Relaxed structures from a DFT study of Me2S2 adsorbed on α-cristobalite SiO2(101) with 4.9 single silanols per nm²

They can include metastable forms and reference structures, such as a clean host or a free molecule. Learned potentials proposed many of the starting structures, and made any amorphous part.

A slab (C2H22O64S2Si32), relaxed in r2SCAN+rVV10 with the first 40 atoms held:
122
Lattice="12.8567 0 0 -2.0524 12.6918 0 0 0 29" pbc="T T F"
H 7.08 2.814 5
H 3.353 5.987 5
H -0.375 9.16 5
H 8.755 12.333 5
H 1.73 0.184 5.474
H 10.859 3.357 5.474
H 7.132 6.53 5.474
H 3.405 9.703 5.474
O 5.86 1.102 6.332
O 2.133 4.275 6.332
O 11.262 7.448 6.332
O 7.535 10.621 6.332
Si 6.589 2.542 6.355
Si 2.862 5.715 6.355
Si -0.866 8.888 6.355
Si 8.264 12.061 6.355
Si 2.254 0.294 6.843
O 9.267 0.518 6.773
Si 11.383 3.467 6.843
O 5.539 3.691 6.773
Si 7.656 6.64 6.843
O 1.812 6.864 6.773
Si 3.929 9.813 6.843
O 10.941 10.037 6.773
O 0 2.816 6.898
O 9.129 5.989 6.898
O 5.402 9.162 6.898
O 1.675 12.335 6.898
Si 5.232 0.017 7.345
O 2.383 1.84 7.29
Si 1.505 3.19 7.345
O 11.512 5.013 7.29
Si 10.634 6.363 7.345
O 7.785 8.186 7.29
Si 6.907 9.536 7.345
O 4.058 11.358 7.29
O 7.806 2.577 7.414
O 4.078 5.75 7.414
O 0.351 8.923 7.414
O 9.48 12.096 7.414
Si 9.108 1.721 7.849
Si 10.774 11.238 7.848
O 10.408 2.678 7.862
Si 5.377 4.889 7.852
O 6.678 5.847 7.864
Si 1.652 8.067 7.86
O 2.954 9.021 7.863
O -0.774 12.186 7.866
O 5.279 0.64 8.831
O 1.533 3.828 8.826
O 10.668 7.01 8.82
O 6.898 10.174 8.828
O 8.936 1.152 9.349
O 5.184 4.284 9.338
O 10.516 10.668 9.337
O 1.479 7.529 9.378
O 0.093 2.149 10.238
O 9.169 5.361 10.205
O 1.739 11.682 10.229
Si 4.605 0.393 10.27
Si 0.87 3.571 10.268
Si 9.979 6.763 10.251
O 5.453 8.543 10.293
Si 6.246 9.957 10.287
O 3.583 1.61 10.569
O -0.15 4.777 10.606
O 8.97 7.977 10.58
O 5.249 11.173 10.646
Si 9.406 1.392 10.88
Si 5.654 4.507 10.872
Si 1.917 7.728 10.93
Si 11.029 10.851 10.859
O -0.359 10.203 10.995
O 10.869 0.767 11.15
O 7.132 3.915 11.129
O 9.54 2.964 11.232
O 5.753 6.08 11.202
O 3.388 7.132 11.208
Si 1.148 10.663 11.34
O -1.68 12.41 11.259
O 5.732 0.398 11.426
Si 12.423 1.113 11.376
O 2.028 3.582 11.399
Si 8.675 4.319 11.351
O 11.129 6.753 11.389
Si 4.952 7.466 11.401
O 1.996 9.288 11.357
O 7.432 9.964 11.386
Si 3.353 2.71 11.735
Si -0.4 5.901 11.747
Si 8.734 9.083 11.74
O 8.332 0.66 11.826
O 4.612 3.723 11.833
O 0.856 6.912 11.844
O 10.013 10.068 11.847
Si 5.052 12.302 11.803
O 1.254 11.498 12.735
O -0.185 1.794 12.839
O 8.898 5.022 12.809
O 5.239 8.047 12.893
H 3.276 0.993 13.138
O 3.038 1.931 13.134
H 6.17 8.212 13.105
O 8.375 8.331 13.143
H 0.73 1.773 13.151
H 9.802 4.975 13.15
O -0.75 5.174 13.163
H 8.686 7.424 13.247
H -0.396 4.288 13.303
O 4.982 11.677 13.287
H 4.389 10.932 13.483
H 1.152 11.046 13.596
S 3.13 9.341 14.628
H 2.907 12.47 14.769
H 4.978 8.124 15.403
S 1.808 10.504 15.669
C 2.624 12.124 15.762
C 4.337 8.858 15.889
H 3.944 0.112 16.201
H 4.934 9.711 16.206
H 3.501 12.076 16.404
H 3.825 8.404 16.734

A slab (C2H22O64S2Si32), relaxed in r2SCAN+rVV10 with the first 40 atoms held:
122
Lattice="12.8567 0 0 -2.0524 12.6918 0 0 0 29" pbc="T T F"
H 7.08 2.814 5
H 3.353 5.987 5
H -0.375 9.16 5
H 8.755 12.333 5
H 1.73 0.184 5.474
H 10.859 3.357 5.474
H 7.132 6.53 5.474
H 3.405 9.703 5.474
O 5.86 1.102 6.332
O 2.133 4.275 6.332
O 11.262 7.448 6.332
O 7.535 10.621 6.332
Si 6.589 2.542 6.355
Si 2.862 5.715 6.355
Si -0.866 8.888 6.355
Si 8.264 12.061 6.355
Si 2.254 0.294 6.843
O 9.267 0.518 6.773
Si 11.383 3.467 6.843
O 5.539 3.691 6.773
Si 7.656 6.64 6.843
O 1.812 6.864 6.773
Si 3.929 9.813 6.843
O 10.941 10.037 6.773
O 0 2.816 6.898
O 9.129 5.989 6.898
O 5.402 9.162 6.898
O 1.675 12.335 6.898
Si 5.232 0.017 7.345
O 2.383 1.84 7.29
Si 1.505 3.19 7.345
O 11.512 5.013 7.29
Si 10.634 6.363 7.345
O 7.785 8.186 7.29
Si 6.907 9.536 7.345
O 4.058 11.358 7.29
O 7.806 2.577 7.414
O 4.078 5.75 7.414
O 0.351 8.923 7.414
O 9.48 12.096 7.414
Si 9.109 1.72 7.848
O 10.408 2.679 7.862
Si 5.378 4.891 7.854
O 6.678 5.848 7.862
Si 1.649 8.064 7.852
O 2.953 9.018 7.865
Si 10.78 11.238 7.852
O -0.775 12.194 7.864
O 5.251 0.651 8.827
O 1.531 3.838 8.82
O 10.66 7.016 8.818
O 6.889 10.165 8.835
O 8.947 1.136 9.343
O 5.2 4.302 9.349
O 1.434 7.486 9.345
O 10.589 10.668 9.352
O 0.079 2.177 10.241
O 9.151 5.392 10.217
O 1.736 11.684 10.249
Si 4.579 0.407 10.269
Si 0.858 3.598 10.259
Si 9.97 6.787 10.251
O 5.459 8.54 10.327
Si 6.24 9.957 10.3
O 3.559 1.62 10.592
O -0.168 4.8 10.586
O 8.973 8.01 10.584
O 5.238 11.173 10.652
Si 9.414 1.402 10.871
Si 5.664 4.525 10.887
Si 1.92 7.683 10.878
Si 11.07 10.881 10.885
O 3.383 7.045 11.09
O -0.321 10.26 11.129
O 10.874 0.78 11.167
O 9.544 2.979 11.178
O 7.137 3.923 11.158
O 5.771 6.092 11.241
O 2.052 9.247 11.255
O -1.665 12.447 11.259
O 5.725 0.426 11.405
Si 12.428 1.141 11.384
O 2.016 3.619 11.388
Si 8.681 4.329 11.354
O 11.123 6.777 11.387
Si 4.912 7.452 11.405
O 7.432 9.989 11.399
Si 1.228 10.628 11.376
Si 3.335 2.747 11.736
Si -0.409 5.918 11.735
Si 8.746 9.114 11.747
O 8.338 0.653 11.81
O 4.611 3.733 11.83
O 0.86 6.912 11.833
O 10.016 10.114 11.843
Si 5.034 12.322 11.784
O 8.947 5 12.82
O 1.445 11.297 12.847
O -0.163 1.813 12.851
O 5.011 8.034 12.91
H 0.767 1.81 13.129
H 9.875 5.002 13.098
O -0.771 5.177 13.145
O 2.961 2.026 13.151
H 5.877 8.289 13.245
O 8.437 8.389 13.169
O 4.822 11.67 13.247
H 8.235 11.934 13.188
H 3.39 1.186 13.347
H -0.386 4.306 13.293
H 8.704 7.469 13.272
H 2.309 11.161 13.254
H 5.449 11.938 13.946
C 8.476 11.851 14.245
H 9.455 12.28 14.447
H 8.469 10.801 14.545
S 9.279 1.915 14.608
S 7.203 12.671 15.244
H 11.552 2.238 15.367
H 10.574 3.723 15.385
C 10.581 2.657 15.626
H 10.367 2.526 16.684

A slab (C2H22O64S2Si32), relaxed in r2SCAN+rVV10 with the first 40 atoms held:
122
Lattice="12.8567 0 0 -2.0524 12.6918 0 0 0 29" pbc="T T F"
H 7.08 2.814 5
H 3.353 5.987 5
H -0.375 9.16 5
H 8.755 12.333 5
H 1.73 0.184 5.474
H 10.859 3.357 5.474
H 7.132 6.53 5.474
H 3.405 9.703 5.474
O 5.86 1.102 6.332
O 2.133 4.275 6.332
O 11.262 7.448 6.332
O 7.535 10.621 6.332
Si 6.589 2.542 6.355
Si 2.862 5.715 6.355
Si -0.866 8.888 6.355
Si 8.264 12.061 6.355
Si 2.254 0.294 6.843
O 9.267 0.518 6.773
Si 11.383 3.467 6.843
O 5.539 3.691 6.773
Si 7.656 6.64 6.843
O 1.812 6.864 6.773
Si 3.929 9.813 6.843
O 10.941 10.037 6.773
O 0 2.816 6.898
O 9.129 5.989 6.898
O 5.402 9.162 6.898
O 1.675 12.335 6.898
Si 5.232 0.017 7.345
O 2.383 1.84 7.29
Si 1.505 3.19 7.345
O 11.512 5.013 7.29
Si 10.634 6.363 7.345
O 7.785 8.186 7.29
Si 6.907 9.536 7.345
O 4.058 11.358 7.29
O 7.806 2.577 7.414
O 4.078 5.75 7.414
O 0.351 8.923 7.414
O 9.48 12.096 7.414
Si 9.105 1.719 7.854
O 10.407 2.674 7.864
Si 5.378 4.892 7.854
O 6.68 5.847 7.864
Si 1.651 8.066 7.852
O 2.954 9.02 7.864
Si 10.78 11.236 7.853
O -0.776 12.194 7.863
O 5.251 0.663 8.822
O 1.517 3.831 8.825
O 10.656 7.003 8.824
O 6.926 10.174 8.826
O 10.592 10.642 9.343
O 8.909 1.155 9.357
O 5.184 4.328 9.356
O 1.457 7.5 9.354
O 9.193 5.341 10.235
O 5.453 8.519 10.237
O 1.722 11.703 10.225
Si 4.569 0.424 10.259
O 0.025 2.209 10.255
Si 0.841 3.607 10.269
Si 9.972 6.762 10.258
Si 6.243 9.934 10.262
O 3.555 1.636 10.59
O -0.158 4.832 10.599
O 8.945 7.966 10.579
O 5.231 11.147 10.589
Si 9.369 1.361 10.897
Si 5.643 4.537 10.896
Si 1.922 7.723 10.89
Si 11.054 10.88 10.881
O 7.118 3.936 11.147
O 3.388 7.106 11.147
O -0.331 10.275 11.141
O 10.839 0.752 11.151
O -1.69 12.458 11.19
O 9.484 2.926 11.284
O 5.759 6.103 11.278
O 2.045 9.289 11.262
O 5.727 0.436 11.389
Si 12.389 1.134 11.37
O 2.001 3.614 11.396
Si 8.665 4.312 11.38
O 11.123 6.797 11.397
Si 4.935 7.485 11.381
O 7.397 9.945 11.399
Si 1.214 10.669 11.373
Si -0.402 5.947 11.748
Si 8.728 9.087 11.73
Si 4.994 12.262 11.744
O 8.315 0.571 11.837
Si 3.321 2.745 11.751
O 4.589 3.749 11.836
O 0.86 6.954 11.839
O 9.987 10.096 11.814
O 8.891 5.024 12.832
O 5.158 8.185 12.838
O 1.449 11.363 12.826
O -0.236 1.769 12.852
H 0.644 1.65 13.235
O 2.978 2.019 13.163
H 9.789 4.966 13.188
O -0.748 5.236 13.172
H 8.707 7.432 13.243
H 6.053 8.126 13.197
O 8.427 8.351 13.155
H 2.333 11.276 13.205
O 4.652 11.529 13.156
H 3.316 1.131 13.322
H 5.005 10.643 13.297
H -0.305 4.409 13.384
H -0.325 8.928 13.516
H 10.953 8.563 14.265
H 9.246 12.449 14.293
C -0.847 8.744 14.454
H 9.287 10.682 14.521
S -1.381 11.711 14.532
C 9.694 11.633 14.864
H -0.412 7.876 14.951
S -0.628 10.145 15.584
H 9.495 11.773 15.924

A slab (C2H22O64S2Si32), relaxed in r2SCAN+rVV10 with the first 40 atoms held:
122
Lattice="12.8567 0 0 -2.0524 12.6918 0 0 0 29" pbc="T T F"
H 7.08 2.814 5
H 3.353 5.987 5
H -0.375 9.16 5
H 8.755 12.333 5
H 1.73 0.184 5.474
H 10.859 3.357 5.474
H 7.132 6.53 5.474
H 3.405 9.703 5.474
O 5.86 1.102 6.332
O 2.133 4.275 6.332
O 11.262 7.448 6.332
O 7.535 10.621 6.332
Si 6.589 2.542 6.355
Si 2.862 5.715 6.355
Si -0.866 8.888 6.355
Si 8.264 12.061 6.355
Si 2.254 0.294 6.843
O 9.267 0.518 6.773
Si 11.383 3.467 6.843
O 5.539 3.691 6.773
Si 7.656 6.64 6.843
O 1.812 6.864 6.773
Si 3.929 9.813 6.843
O 10.941 10.037 6.773
O 0 2.816 6.898
O 9.129 5.989 6.898
O 5.402 9.162 6.898
O 1.675 12.335 6.898
Si 5.232 0.017 7.345
O 2.383 1.84 7.29
Si 1.505 3.19 7.345
O 11.512 5.013 7.29
Si 10.634 6.363 7.345
O 7.785 8.186 7.29
Si 6.907 9.536 7.345
O 4.058 11.358 7.29
O 7.806 2.577 7.414
O 4.078 5.75 7.414
O 0.351 8.923 7.414
O 9.48 12.096 7.414
Si 1.646 8.065 7.848
Si 9.105 1.718 7.854
O 10.408 2.673 7.864
Si 5.377 4.894 7.854
O 6.681 5.846 7.864
O 2.953 9.015 7.865
Si 10.782 11.239 7.853
O -0.774 12.196 7.862
O 5.257 0.652 8.827
O 1.541 3.833 8.821
O 10.649 6.998 8.827
O 6.935 10.146 8.838
O 1.404 7.487 9.336
O 8.909 1.153 9.356
O 5.183 4.343 9.363
O 10.607 10.676 9.355
O 0.072 2.151 10.2
Si 0.856 3.566 10.25
O 9.189 5.336 10.243
O 1.788 11.642 10.239
Si 4.601 0.38 10.271
Si 9.982 6.752 10.272
O 5.461 8.503 10.274
Si 6.282 9.902 10.292
O 3.564 1.573 10.613
O -0.171 4.763 10.584
O 8.974 7.959 10.621
O 5.276 11.127 10.608
Si 9.384 1.354 10.893
Si 5.641 4.531 10.904
Si 1.912 7.66 10.86
Si 11.08 10.888 10.891
O 3.381 7.016 11.017
O 10.862 0.754 11.124
O 7.114 3.923 11.148
O -0.305 10.276 11.138
O 9.49 2.921 11.28
O 2.049 9.215 11.275
O -1.66 12.455 11.275
O 5.761 0.412 11.396
Si 12.407 1.134 11.358
O 2.008 3.571 11.387
Si 8.662 4.301 11.379
O 5.739 6.081 11.354
O 11.148 6.744 11.393
Si 4.893 7.463 11.381
O 7.436 9.907 11.421
Si 1.249 10.614 11.381
Si 3.327 2.706 11.745
Si -0.394 5.875 11.742
O 8.344 0.562 11.845
O 4.59 3.715 11.831
O 0.879 6.87 11.827
Si 8.784 9.08 11.787
O 10.02 10.12 11.828
Si 5.032 12.241 11.757
O -0.236 1.866 12.804
O 8.858 4.995 12.845
O 5.026 8.214 12.811
O 1.489 11.3 12.84
H 0.652 1.791 13.18
O 2.989 2.012 13.178
H -0.463 4.197 13.22
H 9.766 5.044 13.174
O -0.705 5.13 13.157
O 8.668 8.383 13.239
H 2.396 11.258 13.175
O 4.684 11.513 13.17
H 8.46 7.445 13.268
H 5.075 10.645 13.328
H 3.359 1.14 13.353
H 5.162 7.662 13.611
H 2.947 5.451 13.734
H 2.678 7.201 14.003
H 5.334 4.381 14.093
C 2.604 6.207 14.441
H 7.001 4.886 14.452
H 1.562 6.007 14.695
C 5.998 4.764 14.865
S 5.461 6.407 15.415
H 6.025 4.088 15.716
S 3.53 6.122 15.995

The free adsorbate (C2H6S2), relaxed in r2SCAN+rVV10:
10
C2H6S2
C 0.937 -1.612 0.138
S -0.248 -1.065 -1.121
S -1.563 0.072 -0.075
C -0.77 1.703 -0.028
H 1.639 -2.274 -0.371
H 0.425 -2.16 0.926
H 1.482 -0.767 0.555
H 0.162 1.669 0.533
H -0.593 2.066 -1.038
H -1.47 2.367 0.481
